Relaxed structures from a DFT study of O on As's site at the Ga core of the 90° Shockley partial in GaAs (F-43m)

They can include metastable forms and reference structures, such as a clean host or a free molecule. Learned potentials proposed many of the starting structures, and made any amorphous part.

The defect in the dipole's cell (As287Ga288O, charge +1), relaxed in r2SCAN:
576
Lattice="19.6274 -19.6999 0.0151 21.968 19.6999 -0.0305 0 0 16.0337" pbc="T T T"
Ga 22.724 -15.973 0.017
As 15.683 -13.529 0.011
As 22.623 -13.52 0.009
Ga 18.004 -12.705 0.012
Ga 24.899 -12.652 0.006
As 10.986 -10.262 0.025
As 17.972 -10.246 0.008
As 24.878 -10.215 0.002
Ga 20.292 -9.427 0.006
As 20.327 -6.969 0.005
As 27.207 -6.984 -0.002
Ga 8.616 -6.202 0.042
Ga 29.512 -6.199 0.017
Ga 22.645 -6.146 0.002
As 22.766 -3.687 0
As 29.569 -3.741 0.011
Ga 18.192 -2.864 -0.002
Ga 3.848 -2.833 0.042
As 3.579 -0.378 0.019
As 18.514 -0.42 -0.005
As 35.452 2.826 0.004
As 21.131 2.872 -0.006
Ga 16.612 3.736 -0.003
Ga 23.464 3.707 -0.008
Ga 37.763 3.713 -0.012
As 30.602 6.1 0.031
As 16.696 6.174 0.002
As 23.576 6.162 -0.004
Ga 32.941 6.949 0.001
Ga 18.993 6.987 -0.004
Ga 25.907 6.969 0.001
As 12.133 9.406 -0.015
As 19.024 9.436 0.001
As 25.945 9.432 0
Ga 14.429 10.201 0.024
Ga 28.271 10.24 0.011
Ga 21.323 10.268 -0.007
As 21.296 12.727 -0.011
As 28.251 12.709 0.004
Ga 16.694 13.462 -0.011
Ga 23.6 13.557 -0.009
As 23.511 16.017 -0.027
Ga 18.862 16.8 -0.022
As 8.554 -3.734 0.102
Ga 30.586 3.614 0.085
As 14.41 12.641 0.066
Ga 31.881 -3.016 0.215
Ga 13.808 0.59 0.239
As 32.44 -0.627 0.725
Ga 11.536 0.588 1.295
As 34.736 -0.619 1.74
Ga 12.188 -6.056 1.944
As 12.242 -3.569 1.859
As 28.794 -0.475 1.948
Ga 24.321 0.427 1.931
As 10.94 2.925 1.892
Ga 8.699 7.012 1.942
As 16.991 -16.816 2.009
Ga 19.292 -15.982 2.015
As 19.173 -13.529 2.011
As 26.04 -13.503 1.983
Ga 14.474 -12.745 2.017
Ga 21.475 -12.703 2.012
As 14.47 -10.262 2.011
As 28.306 -10.258 1.986
As 21.441 -10.25 2.008
Ga 30.617 -9.51 1.999
Ga 9.823 -9.415 2.039
Ga 16.805 -9.43 2.014
Ga 23.742 -9.421 2.01
As 30.611 -7.083 2.006
As 16.843 -6.962 2.018
As 23.772 -6.971 2.006
As 9.847 -6.925 2.043
Ga 26.079 -6.17 2
Ga 19.181 -6.147 2.011
As 5.021 -3.685 2.044
As 19.306 -3.687 2.015
As 26.171 -3.714 1.997
Ga 35.115 -3.038 2.006
Ga 21.644 -2.854 2
Ga 28.476 -2.932 2.012
Ga 14.685 -2.804 1.976
As 15.162 -0.388 2.038
As 21.962 -0.406 1.981
Ga 17.465 0.415 2.019
Ga 39.312 0.434 1.954
As 4.22 2.874 2.007
As 17.698 2.869 2
As 24.63 2.874 1.986
Ga 34.159 3.57 2.009
Ga 20.005 3.698 1.999
Ga 27.005 3.667 1.997
Ga 6.468 3.756 1.957
Ga 13.19 3.808 1.964
As 27.085 6.136 2
As 34.104 6.07 1.997
As 13.26 6.228 1.998
As 20.119 6.153 2
Ga 29.434 6.934 2.042
Ga 15.565 6.978 2.007
Ga 22.428 6.985 2.001
As 15.581 9.415 2.023
As 22.469 9.443 2
As 29.464 9.423 2.017
Ga 17.871 10.239 2.006
Ga 24.784 10.265 2.002
As 17.841 12.689 2.004
As 24.762 12.727 1.998
Ga 20.126 13.528 1.994
Ga 27.079 13.553 2.011
As 20.026 15.983 1.979
Ga 22.307 16.827 1.976
As 22.02 19.287 1.952
Ga 32.896 -6.305 2.113
Ga 7.309 -2.772 2.087
As 7 -0.318 2.088
Ga 4.63 0.427 2.089
As 31.711 2.77 2.138
As 32.863 -3.874 2.238
Ga 31.039 0.395 2.453
As 11.732 -0.362 3.63
Ga 11.184 -2.747 3.916
As 38.106 -0.426 3.902
Ga 27.646 0.404 3.902
Ga 35.714 0.414 3.874
Ga 9.84 3.805 3.923
As 9.84 6.234 3.938
As 20.436 -16.821 4.022
Ga 22.722 -15.984 4.027
As 15.68 -13.543 4.014
As 22.615 -13.536 4.015
Ga 18.001 -12.715 4.013
Ga 24.908 -12.72 4.007
As 10.987 -10.272 4.035
As 17.974 -10.256 4.012
As 24.867 -10.273 4.006
Ga 27.162 -9.476 3.995
Ga 13.308 -9.389 4.006
Ga 20.292 -9.433 4.011
As 20.33 -6.976 4.01
As 27.163 -7.043 4.003
As 13.328 -6.898 3.986
Ga 29.473 -6.335 4.01
Ga 15.685 -6.106 4.02
Ga 22.643 -6.146 4.007
Ga 8.667 -6 4.031
As 29.467 -3.92 4
As 36.25 -3.767 4.029
As 22.761 -3.692 4.002
As 15.775 -3.64 4.027
As 8.692 -3.485 4.03
Ga 3.778 -2.879 4.033
Ga 25.077 -2.873 3.998
Ga 18.158 -2.845 4.014
As 3.438 -0.427 4.032
As 25.343 -0.42 3.973
Ga 1.128 0.426 4
Ga 14.031 0.401 4.04
Ga 20.854 0.424 4.016
As 28.147 2.827 4.024
As 14.268 2.87 3.954
As 21.142 2.873 4
As 35.422 2.855 3.995
As 7.555 3.004 3.982
Ga 16.566 3.684 3.999
Ga 23.476 3.702 3.993
Ga 37.759 3.699 3.976
As 16.673 6.137 4.009
As 23.589 6.163 3.999
Ga 32.943 6.935 4.012
Ga 12.132 7.014 4
Ga 18.973 6.96 4.004
Ga 25.921 6.983 4.001
As 12.13 9.441 4.006
As 19.009 9.412 4.006
As 25.968 9.454 4.001
Ga 14.44 10.192 4.035
Ga 21.306 10.248 4.005
Ga 28.299 10.291 4.012
As 21.273 12.704 4
As 28.308 12.777 4.005
Ga 16.696 13.481 4.016
Ga 23.572 13.529 3.999
As 23.456 15.983 3.989
Ga 18.865 16.82 3.977
As 18.498 -0.401 4.064
Ga 30.57 3.606 4.133
As 30.597 6.093 4.074
As 14.429 12.622 4.076
Ga 31.677 -3.046 4.242
Ga 8.058 0.62 4.248
As 31.162 -0.641 4.771
Ga 10.286 0.601 5.319
As 28.856 -0.623 5.761
As 34.802 -0.479 5.929
Ga 39.256 0.421 5.931
As 10.924 2.921 5.901
As 16.959 -16.825 6.017
Ga 19.267 -15.991 6.021
As 19.16 -13.537 6.022
As 26.042 -13.505 6.024
Ga 14.512 -12.703 6.019
Ga 21.467 -12.715 6.02
As 21.432 -10.26 6.017
As 28.31 -10.258 5.999
As 14.488 -10.235 6.007
Ga 30.612 -9.484 6.027
Ga 9.816 -9.395 6.031
Ga 16.82 -9.421 6.015
Ga 23.735 -9.44 6.008
As 30.61 -7.054 6.037
As 16.857 -6.961 6.008
As 23.759 -6.99 6.011
As 9.827 -6.899 6.029
Ga 26.065 -6.202 6.01
Ga 12.175 -6.051 6.008
Ga 19.19 -6.145 6.012
As 26.132 -3.755 6.01
As 5.003 -3.704 6.018
As 19.315 -3.69 6.006
As 12.225 -3.564 6.005
Ga 28.432 -3.028 5.985
Ga 21.651 -2.857 6.007
Ga 35.093 -2.944 6.018
Ga 7.301 -2.801 6.019
As 21.97 -0.41 6.015
Ga 24.294 0.439 5.995
As 4.223 2.878 6.015
As 17.682 2.866 6.009
As 24.612 2.884 6.007
Ga 13.217 3.713 5.968
Ga 20.002 3.688 6.002
Ga 26.971 3.696 6.001
Ga 34.241 3.684 6.039
Ga 6.485 3.754 6.021
As 20.116 6.146 6.007
As 34.16 6.146 6.013
As 13.25 6.161 5.989
As 27.074 6.157 6.013
Ga 8.704 7.005 5.96
Ga 15.549 6.957 6.015
Ga 22.428 6.974 6.003
Ga 29.419 6.966 6.049
As 15.573 9.399 6.037
As 22.467 9.432 6.006
As 29.457 9.444 6.023
Ga 17.867 10.218 6.011
Ga 24.781 10.252 6.005
As 17.842 12.665 6.01
As 24.752 12.712 6
Ga 20.119 13.527 6.002
Ga 27.064 13.542 5.999
As 20.009 15.985 5.99
Ga 22.287 16.825 5.991
As 21.978 19.284 5.968
Ga 32.907 -6.292 6.091
Ga 14.638 -2.778 6.053
As 6.754 -0.39 6.1
Ga 4.473 0.418 6.061
Ga 17.309 0.422 6.067
As 32.88 -3.857 6.171
As 14.913 -0.329 6.19
As 31.913 2.82 6.152
Ga 32.567 0.439 6.457
As 10.173 -0.39 7.632
Ga 10.815 -2.77 7.912
As 25.501 -0.418 7.936
Ga 27.897 0.418 7.896
Ga 35.951 0.389 7.892
Ga 9.859 3.776 7.919
As 20.426 -16.823 8.025
Ga 22.712 -15.987 8.023
As 15.683 -13.532 8.028
As 22.62 -13.532 8.022
Ga 18.004 -12.707 8.029
Ga 24.903 -12.675 8.013
As 10.985 -10.258 8.034
As 17.972 -10.247 8.024
As 24.88 -10.232 8.014
Ga 13.318 -9.417 8.014
Ga 20.291 -9.426 8.02
Ga 27.185 -9.437 8.004
As 20.327 -6.968 8.02
As 27.207 -6.989 8.015
As 13.358 -6.942 7.988
Ga 29.512 -6.202 8.034
Ga 8.591 -6.114 8.032
Ga 15.708 -6.137 8.015
Ga 22.644 -6.144 8.015
As 36.241 -3.794 8.008
As 8.502 -3.654 8.038
As 15.831 -3.681 8.007
As 22.765 -3.685 8.014
As 29.571 -3.744 8.028
Ga 3.804 -2.866 8.023
Ga 18.19 -2.863 8.015
Ga 25.086 -2.86 8.007
As 18.509 -0.418 8.022
As 38.255 -0.433 7.982
Ga 1.108 0.421 8.039
Ga 20.836 0.425 8.003
As 35.452 2.823 8.024
As 7.616 2.883 8.008
As 21.13 2.873 8.012
As 28.183 2.857 7.982
As 14.344 2.999 8.005
Ga 16.629 3.75 8.014
Ga 23.463 3.707 8.01
Ga 37.762 3.71 8.008
As 30.602 6.101 8.047
As 9.835 6.208 7.958
As 16.704 6.184 8.02
As 23.576 6.162 8.014
Ga 12.134 6.981 7.989
Ga 18.998 6.99 8.013
Ga 25.907 6.972 8.018
Ga 32.94 6.951 8.015
As 12.134 9.411 8.002
As 19.022 9.436 8.019
As 25.946 9.434 8.015
Ga 14.431 10.204 8.041
Ga 21.318 10.262 8.01
Ga 28.271 10.253 8.027
As 21.283 12.718 8.008
As 28.248 12.719 8.009
Ga 16.695 13.464 8.008
Ga 23.583 13.541 8.003
As 23.474 15.996 7.995
Ga 18.863 16.801 8.002
As 3.445 -0.419 8.094
Ga 7.901 0.408 8.124
Ga 30.587 3.615 8.101
As 14.411 12.644 8.085
Ga 31.883 -3.018 8.231
Ga 13.872 0.617 8.281
As 32.443 -0.628 8.741
Ga 11.619 0.625 9.296
As 34.736 -0.62 9.761
As 12.249 -3.567 9.861
Ga 24.321 0.428 9.948
As 10.956 2.94 9.905
As 16.991 -16.816 10.033
Ga 19.293 -15.983 10.035
As 19.173 -13.53 10.03
As 26.039 -13.501 10.004
Ga 14.474 -12.745 10.033
Ga 21.475 -12.704 10.024
As 14.47 -10.262 10.025
As 21.441 -10.25 10.021
As 28.307 -10.26 10.005
Ga 30.617 -9.511 10.017
Ga 9.821 -9.409 10.042
Ga 16.805 -9.431 10.03
Ga 23.741 -9.419 10.016
As 30.611 -7.083 10.024
As 16.844 -6.963 10.033
As 23.771 -6.97 10.017
As 9.844 -6.915 10.014
Ga 26.079 -6.17 10.015
Ga 12.191 -6.051 9.961
Ga 19.181 -6.147 10.026
As 5.02 -3.683 10.033
As 19.307 -3.688 10.03
As 26.171 -3.714 10.012
Ga 35.115 -3.039 10.027
Ga 21.644 -2.854 10.016
Ga 28.476 -2.933 10.027
Ga 14.691 -2.808 9.992
As 28.793 -0.475 9.962
As 21.963 -0.406 9.999
Ga 39.313 0.434 10.009
As 4.224 2.873 10.008
As 17.701 2.869 10.02
As 24.63 2.875 10.003
Ga 34.159 3.57 10.026
Ga 20.007 3.698 10.02
Ga 27.005 3.668 10.014
Ga 6.471 3.76 9.98
Ga 13.2 3.826 9.981
As 27.085 6.137 10.017
As 34.104 6.071 10.011
As 13.265 6.242 10.015
As 20.12 6.153 10.019
Ga 8.7 7.008 9.961
Ga 15.571 6.986 10.025
Ga 22.429 6.985 10.019
As 15.584 9.421 10.041
As 22.47 9.444 10.017
As 29.464 9.425 10.03
Ga 17.874 10.243 10.025
Ga 24.784 10.266 10.017
As 17.842 12.691 10.025
As 24.762 12.728 10.011
Ga 20.128 13.53 10.015
Ga 27.077 13.556 10.012
As 20.027 15.985 10.006
Ga 22.308 16.829 10.005
As 22.021 19.288 10.04
Ga 32.896 -6.306 10.132
Ga 7.31 -2.774 10.061
As 15.168 -0.395 10.09
Ga 4.642 0.425 10.07
Ga 17.469 0.414 10.056
Ga 29.435 6.936 10.057
As 31.711 2.77 10.154
As 32.863 -3.874 10.257
As 7.006 -0.332 10.315
Ga 31.039 0.395 10.467
As 11.645 -0.327 11.651
Ga 11.24 -2.736 11.928
As 38.094 -0.428 11.936
Ga 27.646 0.403 11.917
Ga 35.705 0.417 11.897
Ga 9.825 3.768 11.938
As 20.452 -16.816 12.04
Ga 22.734 -15.975 12.03
As 15.679 -13.541 12.032
As 22.619 -13.528 12.028
Ga 18.002 -12.714 12.03
Ga 24.902 -12.691 12.011
As 10.987 -10.272 12.041
As 17.974 -10.255 12.029
As 24.864 -10.252 12.018
Ga 27.164 -9.471 12.011
Ga 13.309 -9.393 12.021
Ga 20.293 -9.434 12.026
As 20.33 -6.977 12.025
As 27.163 -7.039 12.02
As 13.331 -6.902 11.998
Ga 29.473 -6.333 12.026
Ga 8.689 -6.072 12.027
Ga 15.689 -6.11 12.036
Ga 22.644 -6.147 12.021
As 29.466 -3.918 12.016
As 22.762 -3.693 12.017
As 15.782 -3.645 12.042
As 8.749 -3.536 11.973
Ga 25.078 -2.873 12.013
Ga 3.824 -2.836 12.018
Ga 18.164 -2.847 12.032
As 25.345 -0.42 11.988
Ga 20.862 0.423 12.038
As 28.147 2.827 12.04
As 14.263 2.873 11.97
As 21.144 2.874 12.019
As 35.422 2.858 12.013
As 7.525 2.988 12.02
Ga 16.565 3.684 12.017
Ga 23.478 3.703 12.012
Ga 37.76 3.702 11.996
As 16.674 6.139 12.027
As 9.832 6.208 11.956
As 23.59 6.165 12.017
Ga 32.943 6.935 12.024
Ga 12.122 7.003 12.017
Ga 18.976 6.964 12.022
Ga 25.922 6.982 12.019
As 12.126 9.434 12.025
As 19.015 9.418 12.024
As 25.969 9.455 12.017
Ga 21.314 10.258 12.022
Ga 28.301 10.282 12.028
As 21.289 12.717 12.019
As 28.311 12.773 12.01
Ga 16.694 13.479 12.036
Ga 23.592 13.55 12.012
As 23.496 16.009 12.011
Ga 18.864 16.82 12
As 36.249 -3.769 12.05
As 3.586 -0.378 12.117
As 18.509 -0.404 12.09
Ga 1.215 0.438 12.06
Ga 13.981 0.409 12.064
Ga 30.569 3.606 12.149
As 30.597 6.092 12.089
Ga 14.436 10.187 12.053
As 14.428 12.618 12.095
Ga 31.675 -3.044 12.259
Ga 7.851 0.593 12.595
As 31.158 -0.64 12.787
Ga 10.209 0.563 13.405
As 28.854 -0.622 13.777
As 34.788 -0.48 13.944
Ga 39.268 0.429 13.946
As 10.904 2.891 13.921
As 16.969 -16.818 14.034
Ga 19.28 -15.986 14.037
As 19.163 -13.533 14.038
As 26.041 -13.429 14.036
Ga 14.511 -12.703 14.036
Ga 21.469 -12.712 14.036
As 21.433 -10.258 14.034
As 14.488 -10.235 14.023
As 28.317 -10.246 14.015
Ga 30.617 -9.477 14.045
Ga 9.824 -9.419 14.047
Ga 16.82 -9.422 14.032
Ga 23.733 -9.432 14.025
As 16.859 -6.963 14.026
As 23.758 -6.984 14.028
As 9.84 -6.926 14.047
Ga 26.064 -6.199 14.026
Ga 12.186 -6.065 14.023
Ga 19.193 -6.148 14.029
As 26.131 -3.753 14.026
As 19.318 -3.693 14.024
As 5.05 -3.636 14.035
As 12.242 -3.573 14.018
Ga 7.465 -3.287 14.022
Ga 28.431 -3.027 14.001
Ga 21.654 -2.86 14.025
Ga 35.089 -2.944 14.035
As 21.979 -0.414 14.033
Ga 24.3 0.438 14.013
As 4.248 2.935 14.031
As 17.68 2.866 14.026
As 24.614 2.883 14.024
Ga 13.201 3.698 13.985
Ga 20.002 3.691 14.02
Ga 26.972 3.694 14.018
Ga 6.485 3.858 14.02
As 13.24 6.149 14.006
As 34.158 6.149 14.028
As 20.12 6.152 14.024
As 27.074 6.155 14.03
Ga 15.541 6.95 14.032
Ga 8.718 7.02 13.974
Ga 22.434 6.983 14.021
As 22.479 9.447 14.023
As 29.459 9.439 14.04
Ga 17.867 10.218 14.027
Ga 24.798 10.269 14.022
As 17.848 12.666 14.027
As 24.777 12.743 14.017
Ga 20.126 13.532 14.019
Ga 27.104 13.553 14.017
As 20.026 15.991 14.007
Ga 22.309 16.836 14.008
As 22.003 19.292 13.984
As 30.612 -7.049 14.054
Ga 32.907 -6.29 14.108
Ga 14.654 -2.78 14.069
Ga 17.304 0.423 14.081
Ga 4.772 0.521 14.098
Ga 34.239 3.687 14.055
Ga 29.419 6.961 14.066
As 15.572 9.394 14.054
As 32.877 -3.856 14.188
As 14.898 -0.33 14.197
O 6.654 0.149 14.169
As 31.911 2.822 14.169
Ga 32.558 0.441 14.475
As 10.048 -0.437 15.655
Ga 7.704 0.43 15.845
Ga 10.842 -2.793 15.926
Ga 27.898 0.417 15.914
Ga 35.943 0.392 15.899
Ga 9.851 3.762 15.936
As 20.443 -16.815 16.04
Ga 13.318 -9.421 16.032
Ga 27.187 -9.431 16.02
As 13.361 -6.946 16.008
Ga 15.71 -6.138 16.033
As 36.24 -3.795 16.02
As 15.832 -3.682 16.028
Ga 25.086 -2.861 16.026
As 25.503 -0.419 15.955
As 38.243 -0.435 15.979
Ga 1.186 0.435 16.014
Ga 20.84 0.424 16.014
As 7.585 2.911 15.98
As 28.183 2.855 15.999
As 14.322 2.973 16.02
As 9.829 6.198 15.974
Ga 12.129 6.973 16.008
